Relaxed structures: amorphous SiO2/HfO2 with an oxide layer of 50% Ho and 50% Sc

Each slab has the added oxide between SiO2 below and HfO2 above. Learned potentials melted, quenched and relaxed it. DFT then relaxed only its middle, for up to 12 steps.

A slab (Hf24Ho4O108Sc4Si24), relaxed in r2SCAN:
164
Lattice="10.5 0 0 0 10.5 0 0 0 29" pbc="T T F"
O 4.816 9.271 5.361
O 5.303 1.534 5.487
O 2.946 6.941 5.584
O 7.318 10.379 5.572
O 1.127 8.597 5.675
O 5.71 4.229 5.788
Si 5.718 0.02 5.934
O 1.994 0.681 6.004
O 5.503 6.865 6.069
Si 4.252 7.87 6.077
O 0.053 6.23 6.151
O 3.381 3.003 6.335
O 7.854 5.862 6.287
Si 1.434 7.113 6.27
O 9.991 10.393 6.278
O 0.699 2.908 6.444
Si 5.011 2.874 6.369
Si 1.025 9.971 6.503
Si 8.499 0.38 6.584
O 8.59 2.023 6.561
Si 6.28 5.552 6.575
Si 2.096 2.129 6.76
Si 9.253 5.872 7.119
Si 9.8 2.844 7.291
O 3.852 8.416 7.543
O 5.594 0.103 7.558
O 9.397 4.352 7.658
O 5.571 2.79 7.913
O 1.685 7.072 7.889
O 1.512 9.627 8.033
O 8.112 10.235 8.027
O 6.005 5.307 8.176
O 2.183 1.842 8.365
O 9.069 6.907 8.382
Si 2.499 8.381 8.425
O 10.091 1.973 8.628
Si 6.66 10.375 8.739
Si 5.738 3.947 9.052
Si 0.972 1.837 9.502
O 6.585 9.018 9.63
O 6.271 1.007 9.858
Si 9.322 7.19 9.946
O 7.069 3.816 10.006
O 4.458 4.147 10.011
O 2.773 8.231 9.999
O 9.826 8.726 10.07
O 0.715 0.474 10.366
O 1.152 3.046 10.523
O 10.398 6.2 10.572
O 7.851 6.989 10.639
Si 6.654 8.032 10.931
O 5.13 7.364 10.966
O 4.393 9.938 11.001
Si 5.296 0.742 11.136
Si 10.173 9.943 11.051
Si 3.895 8.405 11.152
O 4.225 1.932 11.334
Si 4.352 3.517 11.491
O 8.761 0.045 11.567
Si 7.401 3.773 11.586
Ho 0.168 4.502 11.643
O 8.174 2.414 11.946
O 5.88 3.839 12.267
O 8.435 4.8 12.303
O 6.243 0.761 12.445
O 6.852 8.629 12.409
O 0.392 9.411 12.402
Si 7.875 0.934 12.576
O 3.428 4.202 12.566
O 3.255 8.305 12.64
Hf 1.906 9.439 13.543
O 0.546 4.988 13.71
Sc 4.896 4.845 13.923
O 2.438 0.652 14.135
O 8.077 0.928 14.156
Sc 8.455 5.295 14.327
O 6.55 6.017 14.277
Ho 6.686 8.197 14.473
O 3.151 5.727 14.576
Si 1.676 5.031 14.824
O 9.394 6.971 14.932
O 4.983 3.359 15.204
O 1.34 8.409 15.185
Ho 6.733 2.001 15.483
Ho 3.28 1.889 15.619
O 1.768 3.684 15.704
O 8.191 3.905 15.7
O 4.855 8.379 15.748
Si 0.156 7.405 15.795
O 5.06 0.66 15.916
O 1.207 6.129 16.023
Sc 3.289 7.207 15.981
O 7.855 8.914 16.055
O 10.352 8.047 17.276
Hf 4.777 9.757 17.363
O 2.969 0.445 17.467
O 6.563 2.835 17.545
O 10.163 2.91 17.535
O 3.557 5.786 17.465
O 10.187 0.163 17.647
O 3.024 8.39 17.599
O 3.24 3.107 17.656
O 6.665 5.434 17.669
O 10.042 5.383 17.703
Hf 8.52 9.502 17.727
O 6.743 0.054 17.75
Hf 1.274 4.093 17.781
Hf 8.403 4.11 17.764
Hf 4.972 4.19 17.995
Sc 1.388 9.528 18.051
O 5.199 8.001 18.773
O 8.367 7.913 18.97
Hf 10.138 1.576 19.129
Hf 10.181 6.772 19.128
Hf 3.217 6.958 19.12
Hf 6.654 1.505 19.174
Hf 3.165 1.644 19.176
Hf 6.688 6.739 19.186
O 8.373 2.704 19.279
O 1.386 2.756 19.323
O 1.537 5.469 19.408
O 1.351 7.971 19.405
O 4.8 0.228 19.454
O 4.952 2.786 19.471
O 8.449 0.207 19.627
O 1.451 0.257 19.637
O 8.424 5.439 19.636
O 4.897 5.497 19.632
O 3.174 1.362 21.252
O 6.67 1.358 21.254
O 10.175 1.357 21.259
O 3.176 6.612 21.26
O 6.672 6.608 21.263
O 10.171 6.607 21.263
O 10.171 9.332 21.45
O 3.169 4.085 21.455
O 6.67 4.084 21.454
O 10.175 4.081 21.454
O 3.17 9.336 21.458
O 6.673 9.331 21.453
Hf 1.422 5.196 21.747
Hf 4.921 5.198 21.748
Hf 8.424 5.197 21.745
Hf 1.421 10.448 21.739
Hf 4.923 10.445 21.741
Hf 8.421 10.447 21.74
Hf 3.171 2.609 22.84
Hf 6.67 2.61 22.838
Hf 10.172 2.611 22.841
Hf 3.171 7.861 22.844
Hf 6.673 7.859 22.845
Hf 10.172 7.864 22.842
O 1.429 1.315 23.213
O 4.923 1.315 23.212
O 8.415 1.319 23.21
O 1.428 6.568 23.216
O 4.922 6.565 23.222
O 8.424 6.567 23.218
O 1.42 3.755 23.273
O 4.918 3.756 23.268
O 8.423 3.758 23.265
O 1.417 9.009 23.267
O 4.923 9.005 23.266
O 8.423 9.009 23.266

A slab (Hf24Ho4O108Sc4Si24), relaxed in r2SCAN:
164
Lattice="10.5 0 0 0 10.5 0 0 0 29" pbc="T T F"
O 3.835 1.949 5.309
O 5.42 7.312 5.308
O 4.566 9.791 5.391
O 7.179 9.641 5.469
O 4.214 4.76 5.556
O 2.009 0.063 5.742
O 2.869 7.014 5.847
O 0.617 8.298 5.8
O 9.753 10.49 5.801
O 0.619 5.64 5.935
Si 5.799 8.831 5.874
Si 3.579 0.453 5.952
Si 4.319 6.324 6.051
O 7.817 1.751 6.158
Si 3.627 3.347 6.155
Si 8.202 0.136 6.281
O 2.006 3.444 6.333
Si 0.658 9.84 6.297
O 9.778 3.491 6.443
Si 1.352 7.005 6.395
Si 0.667 4.243 6.765
Si 8.435 2.931 7.143
O 3.978 0.544 7.53
O 5.976 8.555 7.467
O 4.425 3.103 7.551
O 7.401 4.099 7.666
O 4.625 6.351 7.654
O 0.725 9.852 7.906
O 8.092 10.269 7.876
O 1.272 7.04 8.029
Si 4.677 1.736 8.389
O 0.771 4.534 8.364
O 9.264 5.998 8.362
O 8.822 2.155 8.51
Si 5.634 7.336 8.48
O 6.238 1.427 8.713
Si 7.917 5.198 8.819
Si 0.318 5.987 8.849
Si 7.788 0.97 8.924
O 6.863 6.361 8.93
Si 0.97 9.716 9.475
O 3.893 1.849 9.818
O 4.849 7.836 9.775
O 2.499 9.254 9.818
O 10.427 8.636 10.067
O 0.476 0.545 10.249
O 8.249 0.589 10.415
O 8.054 4.716 10.382
O 0.421 6.173 10.45
Si 3.914 8.876 10.567
O 4.835 10.185 10.834
Si 9.67 0.984 11.133
Si 10.136 7.462 11.105
Si 4.029 1.065 11.248
O 8.549 7.211 11.156
O 9.847 2.531 11.462
Si 7.932 5.778 11.656
O 2.726 0.498 12.005
O 3.537 8.099 11.951
O 6.468 5.958 12.226
O 4.871 2.03 12.274
O 9.596 0.146 12.548
O 3.676 4.468 12.579
O 0.233 7.745 12.58
O 9.03 5.352 12.838
Ho 4.53 6.33 12.86
Ho 1.961 9.304 12.995
Sc 9.951 3.548 13.072
Si 4.269 3.173 13.296
Si 9.762 0.528 14.133
O 3.104 2.349 14.125
Hf 10.433 6.449 14.242
O 2.019 6.795 14.276
O 9.826 2.114 14.407
O 5.384 3.621 14.419
O 0.634 4.541 14.377
O 0.696 10.37 14.47
O 3.269 9.517 14.824
O 4.399 6.725 15.079
O 6.277 9.206 15.123
O 8.6 10.375 15.085
Sc 4.069 0.93 15.276
O 0.059 8.031 15.496
O 6.284 1.287 15.646
Si 2.854 6.483 15.61
Ho 1.807 3.177 15.737
O 9.017 5.997 15.681
Si 7.14 10.417 15.82
Hf 4.7 8.539 16.092
Sc 1.426 9.46 16.11
Hf 5.846 3.35 16.372
O 2.105 0.887 16.544
O 2.565 5.175 16.5
O 3.981 2.529 16.579
O 2.693 7.668 16.796
O 4.521 10.322 17.042
Ho 9.1 8.088 17.079
O 7.87 3.226 17.184
Hf 9.272 4.723 17.169
O 5.909 5.156 17.159
O 0.32 3.445 17.297
O 7.418 9.887 17.37
O 0.105 9.679 17.581
O 0.227 6.258 17.873
O 5.33 7.939 17.877
Hf 3.251 1.145 18.195
O 8.182 6.296 18.284
O 5.655 2.583 18.45
Hf 2.279 6.24 18.581
Hf 6.147 6.316 18.803
O 2.907 2.966 18.96
Hf 7.756 2.701 19.137
Hf 5.95 9.783 19.073
O 9.463 1.529 19.203
O 4.153 5.521 19.184
Sc 0.595 2.955 19.252
O 9.312 4.236 19.324
O 9.451 8.314 19.442
Hf 10.301 10.222 19.417
O 4.245 0.129 19.512
O 1.5 0.898 19.618
Hf 4.601 3.621 19.711
Hf 9.873 6.383 19.667
O 1.667 7.675 19.748
O 1.397 4.853 19.813
O 7.007 0.91 19.858
O 6.662 4.459 19.872
O 6.719 8.079 19.889
O 0.323 2.795 21.482
O 5.569 2.811 21.481
O 0.327 6.298 21.483
O 5.572 6.301 21.481
O 0.32 9.804 21.476
O 5.571 9.799 21.474
O 2.848 2.805 21.68
O 8.097 2.804 21.675
O 2.85 6.302 21.676
O 8.102 6.299 21.67
O 2.847 9.803 21.669
O 8.094 9.8 21.68
Hf 1.732 1.052 21.962
Hf 6.985 1.053 21.962
Hf 1.734 4.553 21.968
Hf 6.981 4.553 21.965
Hf 6.984 8.048 21.962
Hf 1.735 8.053 21.96
Hf 4.318 2.804 23.066
Hf 9.569 2.8 23.064
Hf 4.32 6.303 23.066
Hf 9.568 6.299 23.063
Hf 4.318 9.802 23.057
Hf 9.571 9.8 23.061
O 0.361 1.048 23.436
O 5.611 1.054 23.429
O 0.361 4.548 23.438
O 5.612 4.556 23.44
O 0.362 8.055 23.43
O 5.612 8.053 23.433
O 3.171 1.051 23.488
O 8.422 1.053 23.489
O 3.171 4.556 23.497
O 8.42 4.553 23.492
O 8.421 8.046 23.489
O 3.171 8.056 23.487

A slab (Hf24Ho4O108Sc4Si24), relaxed in r2SCAN:
164
Lattice="10.5 0 0 0 10.5 0 0 0 29" pbc="T T F"
O 3.696 0.195 5.29
O 1.957 2.213 5.328
O 0.95 10.071 5.377
O 6.264 9.827 5.49
O 7.103 7.134 5.663
O 8.821 9.131 5.673
Si 2.177 0.62 5.75
O 6.562 4.452 5.758
O 1.336 4.87 5.844
O 9.173 5.46 5.754
O 0.394 7.495 6.005
Si 5.102 0.3 6.146
O 3.919 3.954 6.102
Si 7.304 8.705 6.118
Si 2.313 3.588 6.194
Si 7.601 5.665 6.2
Si 10.387 9.056 6.161
O 5.554 1.892 6.266
Si 0.138 5.901 6.355
Si 5.445 3.518 6.56
O 2.238 0.575 7.358
O 4.855 10.169 7.631
O 2.057 3.175 7.741
O 6.982 8.707 7.732
O 10.259 9.547 7.704
O 7.612 5.646 7.823
O 0.058 5.784 7.969
O 5.776 3.847 8.15
Si 1.889 1.726 8.426
O 4.657 7.613 8.536
Si 5.565 8.991 8.496
O 0.335 1.472 8.822
O 2.301 6.627 8.807
Si 6.919 4.729 8.954
Si 10.296 10.442 9.032
Si 0.936 5.932 9.296
O 3.001 1.414 9.553
Si 3.523 7.266 9.633
O 8.105 4.007 9.846
O 8.909 10.409 9.879
O 1.313 4.52 9.991
O 5.714 9.607 9.961
O 0.831 9.72 9.996
O 6.201 5.594 10.121
O 3.083 8.652 10.308
O 0.161 6.807 10.404
O 3.901 6.322 10.872
Si 1.857 9.28 11.109
Si 3.099 1.353 11.156
Si 1.144 3.797 11.407
Si 8.618 4.324 11.379
Si 5.209 5.523 11.42
Si 5.609 10.295 11.404
O 4.726 1.225 11.507
Si 8.695 10.128 11.486
O 2.055 2.492 11.565
O 10.042 3.503 11.592
O 7.143 0.023 11.812
O 8.79 5.916 11.768
O 8.896 8.48 11.814
O 2.448 0.056 11.899
O 4.761 4.052 11.859
Si 10.074 7.262 11.864
O 1.082 8.285 12.129
O 4.859 9.296 12.394
O 9.57 0.526 12.46
O 7.686 3.618 12.506
O 1.654 4.645 12.675
O 5.826 6.265 12.751
Sc 5.838 3.021 13.217
O 10.186 6.942 13.506
Ho 7.757 7.037 13.598
Ho 8.943 2.096 13.761
Si 4.813 8.905 13.964
O 6.813 1.601 14.149
O 3.572 7.812 14.058
Si 1.67 3.902 14.164
Sc 1.474 7.912 14.174
O 6.359 8.537 14.336
O 2.506 2.546 14.362
Sc 4.166 5.797 14.472
O 0.076 3.753 14.561
O 5.438 4.252 14.729
O 1.163 9.726 14.901
O 2.251 5.157 15.014
O 4.519 10.16 14.957
O 8.351 5.653 15.249
Ho 2.683 0.727 15.493
O 8.902 0.899 15.544
Ho 6.895 10.421 15.68
Hf 10.303 5.438 15.845
O 0.945 7.155 15.934
O 5.069 6.557 16.003
O 8.597 8.814 16.044
Sc 6.572 5.178 16.136
Hf 10.21 10.125 16.244
O 0.883 1.229 16.747
O 0.162 4.098 17.329
O 3.408 1.285 17.527
O 6.408 8.945 17.463
O 6.316 1.085 17.578
O 6.432 3.882 17.568
O 3.239 3.746 17.747
O 9.837 6.427 17.664
O 6.826 6.465 17.805
O 3.123 6.558 17.841
O 2.511 9.222 17.839
Hf 4.96 7.53 17.913
Hf 1.317 7.641 17.894
Hf 1.535 2.667 18.028
Hf 8.385 8.042 18.002
O 10.322 9.02 17.952
Hf 4.975 2.608 18.132
Hf 6.356 10.275 19.124
Hf 3.123 0.062 19.194
Hf 3.181 5.14 19.303
Hf 6.809 5.059 19.335
Hf 10.071 5.115 19.276
O 4.688 9.161 19.286
O 8.116 9.483 19.308
O 8.474 3.975 19.433
O 1.614 1.378 19.596
O 4.954 3.98 19.631
O 1.387 4.079 19.557
O 4.847 1.281 19.715
O 4.964 6.502 19.651
O 8.42 6.596 19.739
O 1.288 6.659 19.665
O 3.138 0.187 21.366
O 6.643 0.188 21.366
O 10.141 0.187 21.367
O 3.146 5.438 21.366
O 6.647 5.437 21.363
O 10.143 5.436 21.365
O 3.147 2.715 21.566
O 6.648 2.716 21.563
O 10.146 2.715 21.564
O 3.146 7.966 21.561
O 6.644 7.965 21.558
O 10.146 7.965 21.561
Hf 1.396 6.854 21.848
Hf 4.895 6.854 21.846
Hf 8.395 6.853 21.845
Hf 1.395 1.603 21.852
Hf 4.898 1.605 21.851
Hf 8.396 1.603 21.852
Hf 6.644 9.438 22.95
Hf 3.147 4.189 22.953
Hf 6.648 4.192 22.951
Hf 10.146 4.189 22.953
Hf 3.144 9.441 22.951
Hf 10.144 9.44 22.951
O 1.393 0.235 23.325
O 4.892 0.236 23.323
O 8.394 0.236 23.327
O 1.396 5.484 23.321
O 4.898 5.486 23.32
O 8.395 5.489 23.324
O 1.395 3.043 23.38
O 4.899 3.045 23.377
O 8.396 3.046 23.377
O 1.394 8.294 23.373
O 4.895 8.294 23.374
O 8.393 8.295 23.37

A slab (Hf24Ho4O108Sc4Si24), relaxed in r2SCAN:
164
Lattice="10.5 0 0 0 10.5 0 0 0 29" pbc="T T F"
O 8.274 3.358 5.33
O 6.327 1.685 5.411
O 5.627 4.313 5.646
O 10.084 5.055 5.739
O 4.597 10.316 5.771
O 1.891 0.118 5.87
Si 6.782 3.162 5.902
O 0.167 2.249 6.045
Si 9.652 3.538 6.186
O 1.067 7.062 6.192
O 9.02 7.674 6.212
O 9.786 10.264 6.171
Si 5.993 0.391 6.339
O 7.184 9.766 6.274
O 3.271 8.268 6.411
O 3.303 5.57 6.487
Si 10.114 6.482 6.55
Si 3.222 9.884 6.492
Si 0.534 0.724 6.574
Si 8.67 9.215 6.702
Si 4.653 4.762 6.911
Si 2.508 6.942 6.904
O 6.888 3.154 7.53
O 4.352 3.371 7.748
O 9.363 3.619 7.769
O 5.704 0.952 7.863
O 5.41 5.811 7.877
O 3.261 10.345 8.044
O 9.987 6.098 8.142
O 0.81 0.624 8.203
Si 5.638 2.513 8.336
O 8.748 9.251 8.324
O 2.224 7.022 8.496
Si 9.175 4.836 8.808
O 6.569 7.898 8.821
Si 2.168 0.381 9.093
O 7.698 5.417 9.072
Si 6.348 6.304 9.077
O 2.86 1.897 9.416
Si 7.896 8.584 9.515
O 2.318 4.654 9.7
O 5.901 2.444 9.883
Si 2.013 6.249 9.935
O 9.673 4.294 10.203
O 8.696 7.373 10.228
Si 2.716 3.219 10.372
O 1.632 10.467 10.541
O 0.622 6.728 10.623
O 5.858 6.199 10.654
O 7.623 9.58 10.803
O 3.01 6.71 11.114
O 1.399 2.795 11.249
O 4.055 3.33 11.318
Si 5.452 2.429 11.435
Si 9.73 6.929 11.38
Si 1.157 1.218 11.577
O 10.093 1.1 11.919
Ho 9.075 3.222 11.922
O 6.878 2.861 12.126
Si 5.983 6.581 12.231
O 5.174 1.076 12.279
O 9.569 8.394 12.315
Si 7.993 9.045 12.31
O 9.368 5.79 12.45
O 7.125 7.704 12.616
Si 3.05 7.108 12.693
O 4.673 7.337 12.785
O 2.004 0.831 12.865
O 2.375 8.558 13.065
O 6.334 5.314 13.162
Ho 0.391 9.918 13.581
O 7.914 10.075 13.553
Ho 3.825 10.338 13.603
Sc 6.794 1.663 13.911
O 2.475 6.158 13.863
O 8.725 2.536 13.957
Ho 9.278 6.538 14.54
Si 6.38 4.804 14.743
O 5.949 3.247 14.848
O 0.292 8.058 14.843
O 5.183 0.807 14.999
O 0.027 4.863 15.073
O 4.177 8.616 15.088
O 2.132 10.254 15.072
O 3.249 3.173 15.208
O 7.931 4.906 15.239
O 10.098 0.188 15.423
Sc 2.017 4.628 15.387
Hf 2.231 8.123 15.386
O 5.455 5.779 15.602
Hf 9.373 3.299 15.651
O 7.778 7.834 15.835
Sc 8.366 9.973 15.811
Sc 5.651 7.672 15.891
O 0.658 2.563 16.147
O 7.729 1.369 16.191
Hf 4.538 2.205 16.26
O 2.605 6.423 16.441
Hf 1.204 0.7 16.616
O 1.876 9.126 17.264
O 2.863 1.647 17.493
O 5.647 3.416 17.582
O 8.762 3.419 17.607
O 8.986 9.371 17.637
O 2.196 4.377 17.724
O 6.028 8.435 17.691
O 5.483 0.829 17.917
Hf 7.161 2.098 18.017
Si 2.788 5.88 17.966
Hf 7.983 7.549 18.035
O 9.534 6.283 18.146
O 4.321 5.933 18.42
O 0.515 0.88 18.627
O 7.158 5.862 18.911
O 1.938 6.795 18.947
Hf 2.061 2.818 18.965
Hf 2.069 8.703 19.142
Hf 5.809 9.802 19.144
Hf 5.559 4.643 19.215
Hf 9.052 4.675 19.163
O 7.625 0.697 19.33
Hf 9.441 10.309 19.329
O 3.834 3.365 19.734
O 7.318 3.434 19.719
O 0.282 3.552 19.68
O 7.534 8.664 19.727
O 3.99 8.982 19.673
O 0.2 8.788 19.792
O 2.122 4.747 21.371
O 5.624 4.752 21.372
O 9.115 4.752 21.373
O 2.122 9.996 21.366
O 5.623 10 21.368
O 9.114 10.001 21.367
O 2.126 2.221 21.562
O 5.627 2.223 21.567
O 9.125 2.225 21.565
O 2.125 7.47 21.564
O 5.625 7.473 21.568
O 9.124 7.473 21.566
Hf 0.375 8.585 21.849
Hf 0.375 3.336 21.854
Hf 3.875 3.337 21.853
Hf 7.375 3.341 21.856
Hf 3.877 8.586 21.851
Hf 7.374 8.59 21.854
Hf 2.125 0.749 22.949
Hf 5.626 0.75 22.953
Hf 9.124 0.751 22.952
Hf 2.125 6 22.954
Hf 5.626 6.001 22.957
Hf 9.123 6.002 22.957
O 0.374 4.706 23.325
O 3.875 4.705 23.327
O 7.373 4.708 23.335
O 0.372 9.955 23.319
O 3.874 9.955 23.322
O 7.373 9.957 23.329
O 0.377 1.897 23.378
O 3.874 1.896 23.379
O 7.376 1.898 23.38
O 0.376 7.148 23.379
O 3.874 7.148 23.381
O 7.376 7.149 23.382

A slab (Hf24Ho4O108Sc4Si24), relaxed in r2SCAN:
164
Lattice="10.5 0 0 0 10.5 0 0 0 29" pbc="T T F"
O 10.432 10.447 5.179
O 2.629 0.649 5.28
O 0.204 5.222 5.277
O 7.85 9.579 5.302
O 2.8 4.302 5.397
O 0.784 2.546 5.457
O 5.471 4.987 5.509
O 8.093 5.905 5.468
O 9.876 7.841 5.63
O 6.049 7.687 5.661
O 5.212 10.276 5.676
Si 1.084 0.961 5.761
Si 1.238 4.073 5.858
Si 9.383 9.387 5.872
O 4.524 2.376 5.992
Si 6.55 6.152 5.975
Si 9.622 6.257 5.978
Si 4.026 0.804 6.148
Si 4.257 4.004 6.092
Si 6.425 9.243 6.06
O 1.032 0.646 7.348
O 1.184 4.244 7.47
O 9.28 9.691 7.477
O 4.113 4.438 7.649
O 6.723 6.075 7.569
O 9.85 6.064 7.596
O 3.598 0.367 7.682
O 6.734 9.429 7.662
Si 8.024 10.09 8.426
Si 2.177 0.593 8.47
O 7.815 1.216 8.516
Si 0.467 5.274 8.49
O 5.628 2.714 8.796
Si 4.165 3.483 9.005
O 1.597 6.317 8.951
Si 6.77 6.584 9.133
O 2.686 2.205 9.236
O 8.197 7.322 9.174
Si 6.945 2.062 9.553
O 5.499 7.522 9.594
O 10.299 4.632 9.75
O 1.565 0.211 9.894
O 8.151 3.098 9.901
O 2.925 8.273 9.941
O 8.403 9.652 9.942
O 0.122 8.213 9.981
Si 1.535 7.427 10.148
O 6.883 5.384 10.238
O 3.863 4.303 10.304
Si 9.016 8.172 10.293
Si 9.541 3.497 10.564
O 6.513 1.031 10.691
Si 1.646 1.685 10.671
O 0.14 2.32 10.679
Si 4.406 8.147 10.666
O 4.795 9.666 11.131
O 1.546 6.639 11.546
Si 7.353 4.813 11.69
O 8.683 7.565 11.726
O 9.015 4.4 11.849
Si 5.709 0.283 11.873
O 6.615 3.372 11.893
Sc 3.369 5.399 11.911
O 4.266 7.221 11.972
O 2.237 1.654 12.098
O 4.806 1.539 12.532
O 7.065 5.773 12.909
Si 5.491 2.973 12.998
O 1.884 4.598 12.971
Ho 10.496 6.016 13.027
O 6.561 10.2 13.098
O 4.614 4.304 13.152
Sc 7.737 7.778 13.593
O 10.069 7.989 13.78
O 2.276 9.287 14.024
Ho 2.575 1.143 14.154
O 0.365 0.593 14.426
O 5.875 7.605 14.36
Sc 4.107 8.341 14.439
O 6.095 2.667 14.463
Si 2.254 4.853 14.559
Ho 5.914 5.43 14.841
O 3.461 6.065 14.752
O 0.925 5.709 14.944
Sc 6.253 0.728 14.969
O 8.924 2.628 14.964
O 8.202 6.553 15.037
Hf 0.574 9.038 14.974
O 4.344 10.398 14.99
O 8.455 10.381 15.049
Si 9.501 1.153 15.109
O 2.694 3.332 15.089
O 4.426 8.336 16.635
O 2.038 1.164 16.7
O 4.61 4.66 16.744
O 7.157 4.879 16.721
O 9.821 8.451 16.663
O 1.859 8.558 16.659
O 7.127 1.117 16.812
O 9.8 1.158 16.757
O 4.557 1.456 16.943
O 9.649 4.855 16.915
Hf 8.564 3.187 17.002
Hf 8.514 6.583 17.02
O 7.264 8.378 17.012
Ho 3.208 6.492 17.055
Hf 3.478 10.135 17.12
Hf 3.314 3.095 17.188
O 1.974 4.684 17.177
Hf 8.473 10.008 17.269
Hf 0.742 1.262 18.364
Hf 5.92 4.776 18.44
Hf 0.511 4.862 18.446
Hf 5.807 8.202 18.377
Hf 0.67 8.349 18.367
Hf 5.91 1.454 18.513
O 10.044 2.968 18.465
O 7.245 3.052 18.536
O 4.774 6.524 18.54
O 9.979 6.695 18.556
O 4.843 10.04 18.573
O 10.009 10.054 18.674
O 4.697 3.134 18.835
O 7.351 6.492 18.836
O 1.956 6.708 18.839
O 2.11 10.049 18.825
O 2.095 2.789 18.867
O 7.332 10.257 18.924
O 6.135 8.327 20.392
O 0.869 1.21 20.544
O 0.925 4.803 20.493
O 6.125 4.97 20.523
O 0.875 8.315 20.559
O 3.406 8.323 20.611
O 6.218 1.357 20.668
O 3.483 4.861 20.67
O 3.423 1.205 20.756
Hf 2.583 3.069 20.898
Hf 2.376 6.524 20.916
Hf 7.41 10.018 20.904
O 8.678 4.562 20.96
Hf 2.295 10.019 20.981
Hf 7.619 6.388 21.087
O 8.654 8.414 21.131
O 8.729 0.929 21.556
Hf 7.53 2.867 22.046
Hf 4.893 8.296 22.025
Hf 10.257 4.747 22.144
Hf 5.012 4.997 22.179
Hf 10.315 8.089 22.182
Hf 4.945 1.11 22.278
Hf 10.49 1.41 22.277
O 4.169 3.074 22.348
O 1.254 3.073 22.424
O 1.063 6.499 22.486
O 3.75 6.614 22.515
O 6.242 6.826 22.461
O 6.188 9.833 22.474
O 9.123 6.439 22.605
O 0.661 9.984 22.63
O 3.639 9.956 22.587
O 9.341 3.019 22.986
O 6.701 4.352 22.965
O 6.471 1.8 23.286

A slab (Hf24Ho4O108Sc4Si24), relaxed in r2SCAN:
164
Lattice="10.5 0 0 0 10.5 0 0 0 29" pbc="T T F"
O 8.019 7.15 5.202
O 6.321 9.27 5.307
O 5.318 6.712 5.454
O 4.869 4.063 5.595
O 8.17 0.663 5.657
O 5.598 1.404 5.829
O 0.346 6.641 5.849
Si 6.573 7.713 5.78
O 3.066 2.214 6.007
Si 6.651 0.181 6.094
O 2.818 5.676 6.1
O 0.367 1.914 6.245
Si 4.449 5.534 6.194
Si 9.285 6.987 6.24
Si 4.62 2.615 6.327
O 8.524 3.012 6.426
Si 9.27 1.555 6.522
O 1.88 10.378 6.572
Si 1.857 1.486 6.804
Si 1.638 6.504 6.851
O 9.398 8.479 6.893
O 8.886 5.684 7.123
O 2.342 7.92 7.171
O 6.735 7.722 7.4
Si 8.494 4.187 7.539
O 6.513 10.289 7.692
O 9.37 0.597 7.845
O 4.791 5.529 7.79
Si 1.972 9.331 7.806
O 4.869 2.918 7.928
Si 9.541 9.507 8.149
O 7.057 4.287 8.239
O 1.124 5.967 8.317
O 2.27 1.735 8.392
Si 6.81 8.898 8.51
O 9.59 3.572 8.567
Si 5.484 4.293 8.584
O 0.569 9.319 8.642
O 3.149 9.835 8.798
O 8.34 9.021 9.104
Si 2.756 0.754 9.631
O 5.819 8.697 9.758
Si 1.07 6.156 9.935
Si 9.859 3.827 10.188
O 5.59 4.179 10.181
O 10.192 5.461 10.377
O 1.225 7.723 10.427
O 3.586 1.662 10.593
O 2.384 5.524 10.608
Si 0.707 9.228 10.568
O 1.631 0.023 10.655
O 0.58 3.038 10.833
O 8.337 3.56 10.752
Si 6.883 4.12 11.208
O 9.817 9.384 11.226
O 4.367 7.162 11.341
Si 5.325 8.491 11.309
O 7.072 5.62 11.718
Si 3.372 5.944 11.848
O 4.63 9.856 11.9
Ho 2.501 2.806 12.034
O 3.856 4.502 12.338
O 6.624 8.303 12.263
O 6.457 3.161 12.442
Ho 8.513 9.447 12.89
O 6.74 0.645 13.053
Si 5.028 0.275 13.223
O 2.553 6.539 13.164
O 4.238 1.671 13.45
Hf 6.854 6.496 13.419
Si 7.092 2.188 13.538
O 8.703 2.49 13.717
O 0.946 2.543 13.768
O 8.588 7.517 13.822
O 9.89 0.195 13.909
O 4.969 6.666 14.137
Si 10.129 1.716 14.249
Si 3.423 6.269 14.527
O 5.04 9.868 14.534
O 7.447 5.138 14.707
O 6.545 2.47 15.047
O 3.252 4.743 15.096
Sc 4.494 3 15.298
O 9.909 4.896 15.494
Sc 5.083 8.295 15.629
Sc 8.366 3.64 15.655
Ho 1.275 3.809 15.706
Hf 8.864 6.667 15.668
O 3.182 7.341 15.71
O 10.021 2.148 15.856
O 2.919 2.195 15.981
O 6.869 7.471 15.966
O 10.345 7.602 16.379
O 4.965 3.099 17.444
O 8.201 3.13 17.625
O 4.963 8.432 17.638
O 8.338 5.805 17.668
O 1.296 0.626 17.847
O 1.231 3.136 17.759
O 4.975 5.823 17.839
O 4.827 0.633 17.866
O 8.268 0.627 17.883
O 1.28 5.805 17.867
Ho 3.126 6.977 17.913
Hf 3.074 1.861 17.978
O 8.335 8.276 18.041
Hf 10.035 1.837 18.069
Hf 6.623 7.196 18.144
Hf 6.546 1.851 18.191
Sc 10.073 7.118 18.274
O 2.914 8.693 19.191
Hf 4.838 4.503 19.315
Hf 8.319 4.517 19.324
Hf 4.775 9.729 19.326
O 3.139 3.343 19.354
Hf 1.309 4.502 19.363
Hf 8.337 9.724 19.372
Hf 1.352 9.92 19.449
O 9.985 3.308 19.478
O 10.312 8.681 19.467
O 6.552 3.321 19.562
O 6.485 8.626 19.638
O 6.547 0.629 19.817
O 3.101 0.663 19.827
O 10.042 0.673 19.808
O 3.108 5.798 19.834
O 6.666 5.87 19.8
O 10.018 5.789 19.86
O 1.326 4.715 21.493
O 4.822 4.716 21.496
O 8.331 4.718 21.496
O 1.321 9.966 21.488
O 4.831 9.967 21.489
O 8.326 9.968 21.488
O 1.33 1.994 21.677
O 4.824 1.995 21.682
O 8.327 1.994 21.682
O 1.327 7.24 21.686
O 4.826 7.242 21.684
O 8.325 7.243 21.684
Hf 3.076 0.876 21.967
Hf 6.576 0.877 21.97
Hf 10.078 0.875 21.969
Hf 3.076 6.123 21.979
Hf 6.575 6.127 21.976
Hf 10.076 6.124 21.979
Hf 1.329 3.459 23.075
Hf 4.825 3.459 23.077
Hf 8.329 3.459 23.075
Hf 1.326 8.71 23.073
Hf 4.827 8.711 23.073
Hf 8.326 8.714 23.073
O 6.576 4.753 23.447
O 3.074 10 23.435
O 6.578 10.006 23.445
O 10.075 10.004 23.444
O 3.076 2.307 23.502
O 6.576 2.313 23.498
O 10.08 2.31 23.495
O 3.072 4.75 23.452
O 10.081 4.752 23.453
O 3.078 7.56 23.505
O 6.575 7.563 23.502
O 10.074 7.562 23.501
